Relaxed structures from a DFT study of these cases:
- an O vacancy near the interface of amorphous Al2O3 on amorphous InGaZnO4
- an O vacancy with added Cl near the interface of amorphous Al2O3 on amorphous InGaZnO4

They can include metastable forms and reference structures, such as a clean host or a free molecule. Learned potentials proposed many of the starting structures, and made any amorphous part.

A periodic cell (Al52ClGa20In20O157Zn20, charge +2, net moment 1 μB), relaxed in r2SCAN:
270
Lattice="11 0 0 0 11 0 0 0 25.6374" pbc="T T T"
O 7.588 9.48 0.238
Ga 8.317 3.735 0.306
O 0.293 9.918 0.271
In 2.595 3.937 0.507
Zn 6.981 0.257 0.699
Zn 3.579 0.51 0.684
O 5.72 7.183 0.677
Ga 5.718 5.294 1.062
O 8.999 5.311 1.074
In 3.594 7.495 1.098
In 9.421 9.085 1.059
O 5.88 3.227 1.18
In 10.968 6.141 1.165
O 1.408 7.712 1.164
O 3.868 5.357 1.377
O 3.122 2.179 1.647
O 9.089 2.643 1.615
Zn 10.988 2.896 1.643
O 3.347 9.814 1.643
O 0.437 0.977 1.769
Zn 1.47 9.628 1.864
O 0.936 4.468 2.181
O 5.838 0.275 2.378
O 8.779 10.612 2.462
Ga 5.763 2.107 2.561
O 9.611 7.54 2.551
O 6.409 5.548 2.869
Zn 8.454 5.796 2.901
Ga 10.356 0.309 3.075
O 4.297 7.68 3.107
Ga 2.821 1.996 3.427
Zn 8.819 2.862 3.495
O 0.366 9.72 3.499
In 4.266 9.866 3.529
O 1.001 6.707 3.737
O 7.112 2.12 3.849
O 4.567 2.692 3.88
Zn 4.907 4.703 3.87
Ga 1.287 4.861 3.972
Ga 10.69 7.98 3.994
In 7.361 10.911 4.122
O 2.922 0.37 4.245
O 9.371 4.543 4.208
Zn 2.836 7.107 4.236
O 1.616 2.989 4.348
In 6.06 7.308 4.258
O 10.062 1.453 4.491
O 6.021 9.369 4.492
O 3.159 5.179 4.567
O 7.929 6.896 5.05
Zn 1.571 10.166 5.009
O 2.923 8.807 5.124
Ga 5.716 2.409 5.448
O 6.122 4.25 5.495
O 8.725 10.034 5.492
Zn 0.102 2.888 5.618
O 10.647 8.129 5.808
O 6.593 0.895 5.95
O 0.794 4.864 5.899
In 8.373 4.997 5.93
O 5.035 6.782 6.07
In 2.745 4.007 6.341
In 9.736 0.515 6.478
O 4.146 2.336 6.568
In 8.649 8.232 6.63
Zn 0.298 6.51 6.729
O 0.791 10.736 6.697
In 3.834 8.216 6.913
Zn 2.732 0.895 6.968
O 9.703 2.606 7.023
O 1.477 2.471 7.122
Zn 5.669 5.252 7.128
O 4.152 10.347 7.232
O 9.414 6.273 7.394
O 1.728 7.64 7.608
In 6.325 10.777 7.641
O 7.436 4.383 7.704
O 7.01 8.794 7.848
Ga 0.762 9.242 7.805
O 3.974 4.503 8.01
O 8.393 0.389 8.146
In 8.046 2.508 8.485
Ga 4.357 2.645 8.516
O 6.035 1.833 8.64
O 10.07 9.039 8.569
In 0.197 3.012 8.72
O 5.84 6.027 8.864
O 3.266 1.127 9.028
Zn 8.532 5.475 8.986
O 4.149 8.28 9.021
Ga 3.806 10.196 9.094
O 1.904 9.756 9.262
O 10.878 1.129 9.565
O 9.383 3.785 9.617
Zn 2.19 7.664 9.632
In 6.233 7.988 9.623
O 1.633 3.879 9.914
Ga 4.499 5.283 9.938
O 5.546 10.345 9.878
Zn 1.594 0.51 10.044
In 9.306 10.912 9.993
Ga 9.929 7.909 10.078
O 8.277 7.045 10.153
O 4.461 3.423 10.312
O 0.42 6.927 10.33
Zn 6.067 1.277 10.536
O 8.013 1.497 10.597
O 3.138 6.337 10.711
Ga 2.817 3.007 11.132
O 5.688 6.381 11.226
O 9.723 9.35 11.28
In 1.068 5.301 11.49
O 2.165 1.369 11.646
In 9.184 2.84 11.673
O 3.131 9.148 11.731
Ga 4.213 7.469 11.915
Zn 4.705 10.304 11.932
Zn 7.612 6.348 11.977
O 5.202 1.083 12.216
O 10.953 3.62 12.229
O 5.684 8.68 12.262
O 8.235 4.599 12.42
O 2.616 4.208 12.465
O 10.086 1.085 12.784
Ga 0.921 1.311 13.006
Ga 9.742 8.961 13.1
O 8.197 7.856 13.209
Ga 2.15 9.186 13.282
Cl 5.558 3.897 13.392
O 0.51 8.271 13.392
O 3.46 7.073 13.514
O 0.538 5.63 13.584
Ga 6.128 1.375 13.734
Zn 3.634 5.103 13.699
O 7.763 2.227 13.88
Ga 6.63 8.662 13.857
O 1.516 10.81 13.916
Al 0.105 3.994 14.01
Al 7.93 4.077 14.068
O 1.03 2.533 14.335
O 6.492 10.474 14.287
Al 0.61 6.976 14.632
O 9.513 9.954 14.602
In 9.378 1.077 14.849
O 9.522 3.806 14.854
O 7.467 5.555 15.022
O 3.067 9.182 14.97
O 5.747 7.675 15.274
Al 3.66 7.518 15.356
O 5.427 1.49 15.483
O 4.13 5.731 15.544
O 10.19 7.265 15.599
O 1.966 6.769 15.691
Al 1.994 10.455 15.662
O 3.092 3.463 15.828
Al 5.854 5.758 15.863
Al 6.312 0.023 15.983
Al 1.435 2.54 16.09
O 0.696 4.293 16.124
Al 8.636 6.52 16.062
Al 9.837 9.011 16.086
Al 2.42 5.082 16.209
O 2.31 1.034 16.299
O 8.003 0.307 16.386
Al 4.618 2.8 16.422
O 8.191 8.277 16.372
O 0.492 9.691 16.368
O 10.594 1.9 16.493
Al 9.896 3.614 16.698
O 5.831 4.105 16.683
O 5.532 9.754 16.867
Al 6.534 8.24 16.981
O 8.964 5.172 17.185
O 8.147 2.838 17.27
O 3.932 7.696 17.32
O 6.69 6.408 17.376
Al 7.327 4.34 17.617
O 2.749 10.174 17.636
Al 7.999 1.22 17.89
O 4.322 2 17.948
O 2.533 5.248 17.945
Al 4.19 9.318 17.913
O 1.583 2.611 18.082
Al 0.998 9.612 18.083
Al 2.671 1.085 18.153
Al 2.751 6.911 18.416
O 10.365 3.542 18.533
O 6.513 0.568 18.619
O 1.394 7.988 18.596
O 10.202 9.127 18.561
Al 10.949 1.821 18.697
Al 1.172 4.326 18.713
O 0.927 0.228 18.845
O 6.769 8.505 18.751
O 9.393 0.875 18.873
O 0.141 5.78 18.919
Al 9.486 5.074 19.247
Al 7.234 6.795 19.187
O 7.493 4.766 19.33
Al 10.717 7.469 19.309
O 8.969 6.859 19.358
Al 5.149 1.541 19.482
O 4.572 9.354 19.671
Al 9.513 10.317 19.694
Al 6.408 9.973 19.826
O 3.39 0.888 19.878
O 3.486 6.764 20.007
O 1.9 4.266 20.399
O 5.975 6.399 20.379
O 0.506 1.931 20.478
O 6.028 2.818 20.466
O 8.019 10.194 20.531
Al 1.008 0.209 20.748
Al 6.18 4.634 20.811
Al 4.876 7.774 20.797
O 5.613 0.37 20.879
O 2.105 9.778 20.878
O 9.8 4.724 20.967
O 0.14 7.495 21.035
Al 3.791 10.493 20.974
Al 2.979 5.492 21.115
O 10.486 10.368 21.112
Al 1.333 3.011 21.525
O 6.233 8.796 21.486
O 4.411 4.581 21.662
Al 6.632 1.671 21.835
Al 0.087 5.797 21.847
Al 1.696 8.191 21.808
O 3.641 8.265 22.05
O 1.853 6.3 22.206
Al 7.627 9.628 22.164
O 8.298 2.345 22.262
O 7.221 4.861 22.316
Al 8.905 4.198 22.412
O 2.727 2.464 22.532
O 1.028 0.488 22.562
O 0.459 3.988 22.667
O 3.908 10.955 22.776
Al 4.176 3.378 22.941
Al 10.641 10.25 22.902
O 7.02 0.113 23.031
O 9.093 9.085 23.016
O 5.641 2.403 23.144
O 9.812 5.943 23.12
Al 2.502 0.86 23.334
O 0.802 8.875 23.308
O 5.053 6.447 23.627
Al 6.609 5.766 23.719
Al 4.167 7.915 23.671
Al 9.302 7.467 23.784
Al 5.384 10.834 23.766
Al 8.729 1.715 23.881
O 10.027 0.533 24.214
O 9.341 3.536 24.224
O 7.604 7.171 24.215
O 5.379 9.131 24.279
Al 0.124 3.943 24.358
O 4.092 3.486 24.709
O 2.853 8.049 24.806
O 2.172 0.523 24.99
Al 5.74 2.643 25.031
Al 1.068 8.401 25.038
O 6.718 4.609 25.103
O 7.527 1.952 25.191
O 1.032 5.156 25.231
Al 6.575 8.221 25.22
O 5.227 0.812 25.256
O 10.293 7.667 25.251
O 0.62 2.582 25.368
Al 0.469 0.748 25.524

A periodic cell (Al52ClGa20In20O157Zn20, charge +3), relaxed in r2SCAN:
270
Lattice="11 0 0 0 11 0 0 0 25.6374" pbc="T T T"
O 7.586 9.475 0.238
Ga 8.309 3.728 0.284
O 0.292 9.909 0.257
In 2.592 3.934 0.507
Zn 6.98 0.249 0.714
Zn 3.577 0.51 0.69
O 5.708 7.17 0.667
Ga 5.71 5.282 1.059
O 8.994 5.299 1.066
In 3.584 7.488 1.107
In 9.42 9.085 1.058
O 5.87 3.226 1.174
In 10.967 6.136 1.171
O 1.402 7.709 1.167
O 3.862 5.349 1.387
O 9.096 2.671 1.615
Zn 0.001 2.886 1.642
O 3.339 9.813 1.644
O 3.112 2.178 1.651
O 0.423 0.966 1.758
Zn 1.463 9.63 1.862
O 0.931 4.467 2.18
O 5.828 0.28 2.382
O 8.761 10.627 2.443
O 9.604 7.535 2.544
Ga 5.748 2.113 2.559
O 6.401 5.548 2.863
Zn 8.44 5.802 2.891
Ga 10.343 0.305 3.068
O 4.285 7.679 3.107
Ga 2.811 1.999 3.433
Zn 8.815 2.862 3.498
O 0.35 9.718 3.494
In 4.248 9.866 3.534
O 0.993 6.706 3.737
O 7.103 2.133 3.841
O 4.556 2.698 3.88
Zn 4.885 4.711 3.854
Ga 1.27 4.86 3.977
Ga 10.68 7.976 3.992
In 7.344 10.916 4.114
O 9.371 4.551 4.187
Zn 2.83 7.103 4.247
In 6.051 7.315 4.25
O 2.909 0.375 4.252
O 1.597 2.989 4.343
O 10.052 1.456 4.477
O 6.006 9.374 4.495
O 3.142 5.175 4.566
O 7.921 6.899 5.036
Zn 1.554 10.169 5.008
O 2.907 8.812 5.119
Ga 5.709 2.417 5.444
O 6.108 4.265 5.48
O 8.718 10.029 5.465
Zn 0.111 2.878 5.626
O 10.633 8.127 5.806
O 6.592 0.906 5.944
O 0.784 4.867 5.909
In 8.383 5.007 5.912
O 5.005 6.788 6.043
In 2.741 4.021 6.354
In 9.728 0.508 6.453
O 4.147 2.345 6.568
In 8.633 8.236 6.615
Zn 0.29 6.518 6.735
O 0.779 10.74 6.697
In 3.824 8.226 6.905
Zn 2.735 0.905 6.968
O 9.716 2.592 7.019
O 1.482 2.473 7.128
Zn 5.665 5.267 7.109
O 4.142 10.358 7.234
O 9.394 6.283 7.394
O 1.721 7.654 7.609
In 6.316 10.78 7.63
O 7.441 4.357 7.662
O 7.004 8.8 7.84
Ga 0.763 9.255 7.815
O 3.979 4.51 8.01
O 8.392 0.382 8.122
In 8.046 2.493 8.462
Ga 4.367 2.656 8.512
O 6.037 1.826 8.639
O 10.068 9.053 8.579
In 0.193 3.017 8.72
O 5.881 6.03 8.831
O 3.27 1.146 9.046
Zn 8.469 5.478 8.964
O 4.141 8.282 9.013
Ga 3.805 10.21 9.098
O 1.905 9.777 9.268
O 10.867 1.16 9.621
O 9.357 3.789 9.594
Zn 2.216 7.685 9.633
In 6.23 7.976 9.61
O 1.655 3.885 9.892
Ga 4.557 5.302 9.938
O 5.54 10.339 9.883
In 9.31 10.888 9.955
Zn 1.59 0.526 10.059
Ga 9.931 7.906 10.077
O 8.285 7.037 10.157
O 4.487 3.438 10.309
O 0.445 6.958 10.322
Zn 6.075 1.264 10.533
O 8.02 1.468 10.591
O 3.155 6.332 10.713
Ga 2.839 3.005 11.099
O 5.691 6.391 11.242
O 9.723 9.35 11.28
In 1.129 5.343 11.45
In 9.185 2.834 11.629
O 2.174 1.388 11.662
O 3.131 9.142 11.742
Ga 4.229 7.464 11.941
Zn 4.708 10.306 11.937
Zn 7.605 6.339 11.976
O 10.954 3.675 12.129
O 5.216 1.085 12.22
O 5.676 8.689 12.292
O 8.251 4.586 12.424
O 2.63 4.198 12.457
O 10.113 1.17 12.828
Ga 0.953 1.346 13.043
Ga 9.738 8.94 13.09
O 8.196 7.84 13.214
Ga 2.136 9.213 13.278
Cl 5.563 3.911 13.371
O 0.516 8.27 13.392
O 3.46 7.041 13.526
O 0.602 5.624 13.587
Ga 6.138 1.381 13.74
Zn 3.63 5.076 13.728
O 7.767 2.243 13.923
Al 0.064 4.005 13.879
Ga 6.639 8.666 13.868
O 1.511 10.832 13.934
Al 7.95 4.08 14.08
O 1.059 2.637 14.329
O 6.513 10.481 14.295
Al 0.633 6.975 14.631
O 9.513 9.948 14.583
O 9.567 3.88 14.849
In 9.369 1.063 14.859
O 7.47 5.55 15.032
O 3.055 9.178 14.962
O 5.752 7.675 15.281
Al 3.664 7.52 15.359
O 5.428 1.491 15.486
O 4.136 5.731 15.552
O 10.201 7.258 15.583
O 1.971 6.767 15.713
Al 1.996 10.457 15.677
O 3.091 3.474 15.837
Al 5.86 5.762 15.872
Al 6.319 0.027 15.989
Al 1.425 2.557 16.106
Al 8.654 6.509 16.052
Al 9.838 9.006 16.063
Al 2.436 5.092 16.247
O 2.301 1.046 16.294
O 8.013 0.294 16.399
O 10.594 1.913 16.447
Al 4.62 2.801 16.424
O 0.724 4.3 16.361
O 8.202 8.263 16.371
O 0.484 9.692 16.371
Al 9.916 3.623 16.707
O 5.832 4.105 16.686
O 5.541 9.758 16.872
Al 6.544 8.24 16.984
O 8.97 5.177 17.201
O 8.155 2.839 17.256
O 3.938 7.71 17.319
O 6.686 6.408 17.389
Al 7.33 4.337 17.614
O 2.744 10.175 17.626
Al 8.009 1.224 17.893
O 4.321 1.996 17.945
Al 4.196 9.331 17.913
O 2.585 5.26 17.979
O 1.578 2.576 18.119
Al 0.989 9.609 18.085
Al 2.671 1.081 18.155
Al 2.768 6.929 18.42
O 6.52 0.574 18.622
O 10.346 3.522 18.561
Al 1.162 4.323 18.624
O 1.39 7.983 18.597
O 10.198 9.117 18.571
Al 10.956 1.818 18.756
O 6.787 8.509 18.755
O 0.923 0.211 18.869
O 9.399 0.871 18.88
O 0.13 5.775 18.922
Al 7.23 6.794 19.189
O 7.494 4.76 19.332
Al 9.471 5.053 19.259
Al 10.71 7.468 19.29
O 8.971 6.85 19.39
Al 5.15 1.542 19.477
O 4.581 9.356 19.672
Al 9.515 10.312 19.7
Al 6.416 9.976 19.826
O 3.395 0.884 19.876
O 3.489 6.786 20.015
O 1.869 4.273 20.366
O 5.973 6.398 20.382
O 0.495 1.906 20.52
O 6.022 2.818 20.464
O 8.023 10.2 20.542
Al 1.014 0.184 20.766
Al 6.173 4.63 20.806
Al 4.881 7.777 20.808
O 5.616 0.369 20.881
O 2.124 9.767 20.882
O 9.789 4.709 20.981
O 0.16 7.465 21.024
Al 3.807 10.501 20.975
Al 2.976 5.475 21.069
O 10.496 10.324 21.117
Al 1.343 3.018 21.51
O 6.235 8.797 21.492
O 4.396 4.573 21.648
Al 6.622 1.669 21.832
Al 1.727 8.2 21.819
Al 0.084 5.753 21.865
O 3.646 8.255 22.067
O 1.848 6.3 22.168
Al 7.628 9.627 22.172
O 8.288 2.335 22.256
O 7.209 4.854 22.313
Al 8.877 4.17 22.415
O 2.724 2.452 22.52
O 1.033 0.446 22.578
O 0.487 4.002 22.666
O 3.916 10.951 22.779
Al 4.168 3.374 22.937
Al 10.639 10.23 22.913
O 7.027 0.115 23.043
O 9.091 9.072 23.019
O 5.636 2.402 23.143
O 9.809 5.941 23.119
Al 2.505 0.852 23.337
O 0.797 8.842 23.303
O 5.045 6.431 23.622
Al 6.604 5.759 23.719
Al 4.172 7.906 23.686
Al 9.295 7.458 23.793
Al 5.387 10.829 23.776
Al 8.71 1.685 23.872
O 10.019 0.519 24.209
O 9.34 3.526 24.205
O 7.598 7.162 24.218
O 5.381 9.124 24.284
Al 0.121 3.934 24.354
O 4.082 3.482 24.704
O 2.848 8.032 24.808
O 2.175 0.522 24.994
Al 5.731 2.638 25.03
Al 1.065 8.385 25.043
O 6.714 4.601 25.097
O 7.528 1.952 25.195
O 1.027 5.151 25.227
Al 6.576 8.215 25.226
O 5.228 0.81 25.262
O 10.287 7.656 25.257
O 0.612 2.574 25.36
Al 0.466 0.74 25.515

A periodic cell (Al52ClGa20In20O157Zn20, net moment 1 μB), relaxed in r2SCAN:
270
Lattice="11 0 0 0 11 0 0 0 25.6374" pbc="T T T"
O 7.591 9.487 0.204
O 0.301 9.919 0.222
Ga 8.31 3.761 0.308
In 2.58 3.948 0.489
O 5.708 7.179 0.636
Zn 7.016 0.269 0.728
Zn 3.588 0.537 0.7
In 9.426 9.099 1.037
Ga 5.699 5.295 1.065
O 8.971 5.339 1.085
In 3.586 7.514 1.087
O 1.401 7.724 1.141
O 5.856 3.238 1.159
In 10.954 6.152 1.188
O 3.845 5.383 1.313
O 3.1 2.206 1.642
O 9.096 2.669 1.596
Zn 10.995 2.898 1.641
O 3.335 9.819 1.609
O 0.413 0.973 1.732
Zn 1.458 9.648 1.848
O 0.936 4.477 2.166
O 5.801 0.296 2.345
O 8.748 10.652 2.391
O 9.612 7.565 2.526
Ga 5.751 2.131 2.556
O 6.384 5.561 2.849
Zn 8.43 5.833 2.941
Ga 10.325 0.326 3.051
O 4.277 7.7 3.088
Ga 2.813 2.037 3.433
Zn 8.819 2.904 3.488
O 0.344 9.742 3.472
In 4.232 9.887 3.514
O 0.99 6.721 3.686
O 7.125 2.121 3.795
O 4.561 2.71 3.874
Zn 4.942 4.725 3.943
Ga 1.29 4.881 3.967
Ga 10.684 7.997 3.978
In 7.333 10.941 4.095
O 2.877 0.386 4.192
O 9.351 4.568 4.239
Zn 2.821 7.124 4.232
O 1.584 3.014 4.334
In 6.019 7.334 4.275
O 10.058 1.484 4.45
O 5.992 9.402 4.469
O 3.158 5.202 4.55
O 7.919 6.908 4.971
Zn 1.536 10.204 5.013
O 2.886 8.838 5.092
O 8.729 10.056 5.413
Ga 5.698 2.458 5.468
O 6.139 4.268 5.499
Zn 0.075 2.963 5.62
O 10.629 8.146 5.785
O 6.576 0.931 5.914
O 0.803 4.919 5.891
In 8.256 5.002 5.94
O 5.026 6.834 6.092
In 9.708 0.552 6.427
In 2.746 4.077 6.376
O 4.117 2.363 6.552
In 8.617 8.252 6.563
Zn 0.235 6.533 6.747
O 0.756 10.764 6.703
In 3.808 8.273 6.89
Zn 2.699 0.954 6.978
O 9.688 2.635 7.002
O 1.453 2.521 7.117
O 4.106 10.411 7.212
Zn 5.606 5.376 7.308
O 9.346 6.323 7.387
O 1.694 7.682 7.602
In 6.295 10.845 7.62
O 7.385 4.422 7.761
O 6.991 8.854 7.771
Ga 0.736 9.285 7.838
O 3.956 4.523 8.031
O 8.381 0.428 8.103
In 8.04 2.555 8.465
Ga 4.347 2.716 8.512
O 6.017 1.874 8.616
O 10.048 9.063 8.618
In 0.193 3.041 8.727
O 3.237 1.193 9.044
Zn 8.456 5.524 9.007
O 4.134 8.35 8.999
Ga 3.772 10.26 9.077
O 5.892 6.103 9.19
O 1.881 9.807 9.282
O 9.388 3.821 9.606
Zn 2.22 7.659 9.579
In 6.257 8.123 9.582
O 10.838 1.203 9.685
O 5.53 10.412 9.841
O 1.662 3.886 9.918
In 9.286 10.883 9.936
Zn 1.568 0.552 10.083
Ga 9.917 7.902 10.122
Ga 4.664 5.282 10.278
O 0.444 6.955 10.34
O 8.257 7.051 10.251
O 4.513 3.396 10.364
Zn 6.051 1.383 10.528
O 8.01 1.487 10.585
O 3.174 6.408 10.724
Ga 2.829 3.017 11.134
O 9.739 9.361 11.313
In 1.143 5.344 11.476
In 9.24 2.812 11.594
O 2.199 1.385 11.691
O 3.182 9.219 11.762
Zn 4.791 10.294 11.846
O 5.439 5.996 11.92
Ga 4.203 7.52 11.931
Zn 7.491 6.235 12.014
O 10.981 3.657 12.147
O 5.79 8.609 12.081
O 5.28 1.045 12.232
O 2.702 4.265 12.448
O 8.189 4.478 12.431
O 10.146 1.142 12.846
Ga 0.983 1.296 13.066
Ga 9.763 8.891 13.099
O 8.223 7.764 13.236
Ga 2.217 9.131 13.33
Zn 3.913 5.271 13.437
O 0.542 8.244 13.426
O 3.342 7.233 13.529
O 0.596 5.591 13.619
Cl 5.537 3.655 13.654
Ga 6.164 1.312 13.773
Ga 6.648 8.585 13.79
Al 0.085 3.962 13.887
O 1.529 10.774 13.949
O 7.808 2.137 13.997
Al 7.948 3.979 14.091
O 6.503 10.379 14.273
O 1.076 2.595 14.352
O 9.521 9.891 14.598
Al 0.657 6.942 14.651
In 9.418 1.001 14.869
O 9.581 3.843 14.856
O 7.466 5.477 15.03
O 3.093 9.195 15.06
O 5.763 7.637 15.24
O 4.151 5.707 15.434
Al 3.663 7.51 15.373
O 5.449 1.378 15.539
O 10.219 7.213 15.603
O 1.989 6.74 15.743
Al 1.979 10.432 15.69
O 3.112 3.404 15.893
Al 5.854 5.696 15.859
Al 8.664 6.452 16.025
Al 6.351 10.924 15.976
Al 1.451 2.526 16.126
Al 9.84 8.956 16.081
Al 2.499 5.045 16.186
O 2.295 1.001 16.329
O 8.035 0.203 16.413
Al 4.637 2.722 16.436
O 0.746 4.261 16.383
O 8.209 8.198 16.377
O 0.481 9.663 16.397
O 10.604 1.871 16.469
Al 9.921 3.581 16.702
O 5.809 4.064 16.728
O 5.552 9.691 16.876
Al 6.546 8.177 16.973
O 8.14 2.781 17.244
O 8.955 5.126 17.187
O 3.959 7.662 17.318
O 6.661 6.363 17.378
Al 7.329 4.283 17.616
O 2.749 10.145 17.685
Al 8.005 1.167 17.885
O 2.623 5.222 17.939
Al 4.199 9.287 17.91
O 4.323 1.935 17.972
O 1.582 2.543 18.139
Al 0.997 9.577 18.111
Al 2.67 1.041 18.184
Al 2.767 6.884 18.403
O 6.524 0.521 18.631
O 10.334 3.487 18.551
Al 1.168 4.315 18.564
O 1.4 7.947 18.591
O 10.206 9.086 18.59
O 6.793 8.464 18.747
Al 10.953 1.796 18.756
O 0.91 0.188 18.88
O 9.394 0.843 18.884
O 0.131 5.748 18.861
Al 9.493 5.028 19.242
Al 7.237 6.751 19.175
O 7.493 4.716 19.328
Al 10.716 7.422 19.294
O 8.968 6.809 19.366
Al 5.149 1.485 19.498
O 4.59 9.318 19.667
Al 9.523 10.287 19.707
Al 6.421 9.932 19.82
O 3.385 0.839 19.914
O 3.491 6.76 20.005
O 1.866 4.27 20.343
O 5.974 6.36 20.362
O 0.489 1.892 20.525
O 6.03 2.776 20.463
O 8.026 10.165 20.538
Al 1.013 0.175 20.773
Al 6.175 4.595 20.794
Al 4.891 7.739 20.797
O 5.622 0.324 20.887
O 2.091 9.731 20.865
O 9.808 4.691 20.966
O 0.145 7.446 21.017
Al 3.788 10.423 20.995
Al 2.97 5.461 21.07
O 10.483 10.344 21.131
Al 1.339 3.025 21.489
O 6.253 8.751 21.481
O 4.399 4.543 21.621
Al 6.633 1.638 21.836
Al 0.102 5.765 21.842
Al 1.693 8.158 21.796
O 3.659 8.294 22.032
O 1.878 6.285 22.189
Al 7.625 9.608 22.169
O 8.293 2.33 22.258
O 7.212 4.844 22.3
Al 8.891 4.186 22.402
O 2.721 2.447 22.499
O 1.047 0.424 22.584
O 0.495 3.998 22.661
O 3.911 10.943 22.783
Al 4.17 3.359 22.919
Al 10.641 10.224 22.917
O 7.017 0.095 23.03
O 9.09 9.07 23.022
O 5.638 2.391 23.131
O 9.813 5.93 23.106
Al 2.511 0.859 23.334
O 0.788 8.826 23.291
O 5.046 6.438 23.55
Al 6.598 5.758 23.7
Al 4.171 7.909 23.654
Al 9.303 7.449 23.78
Al 5.384 10.829 23.778
Al 8.733 1.724 23.884
O 10.024 0.536 24.201
O 9.339 3.542 24.202
O 7.597 7.161 24.193
Al 0.118 3.96 24.346
O 5.383 9.119 24.263
O 4.078 3.479 24.681
O 2.852 8.039 24.778
O 2.186 0.554 24.993
Al 5.734 2.644 25.022
Al 1.067 8.381 25.027
O 6.708 4.607 25.081
O 5.228 0.818 25.249
O 7.527 1.959 25.184
O 1.008 5.178 25.223
O 10.284 7.66 25.244
Al 6.583 8.221 25.208
O 0.614 2.594 25.344
Al 0.474 0.757 25.506
